Relaxed crystal structures

NiTa2O6 (P42/mnm), relaxed in HSE06:
{"group": "P4_2/mnm", "cell": {"a": 4.729, "c": 9.102}, "sites": [["Ni", "2a", 0, 0, 0], ["Ta", "4e", 0, 0, 0.3313], ["O", "4f", 0.311, 0.311, 0], ["O", "8j", 0.297, 0.297, 0.3251]]}
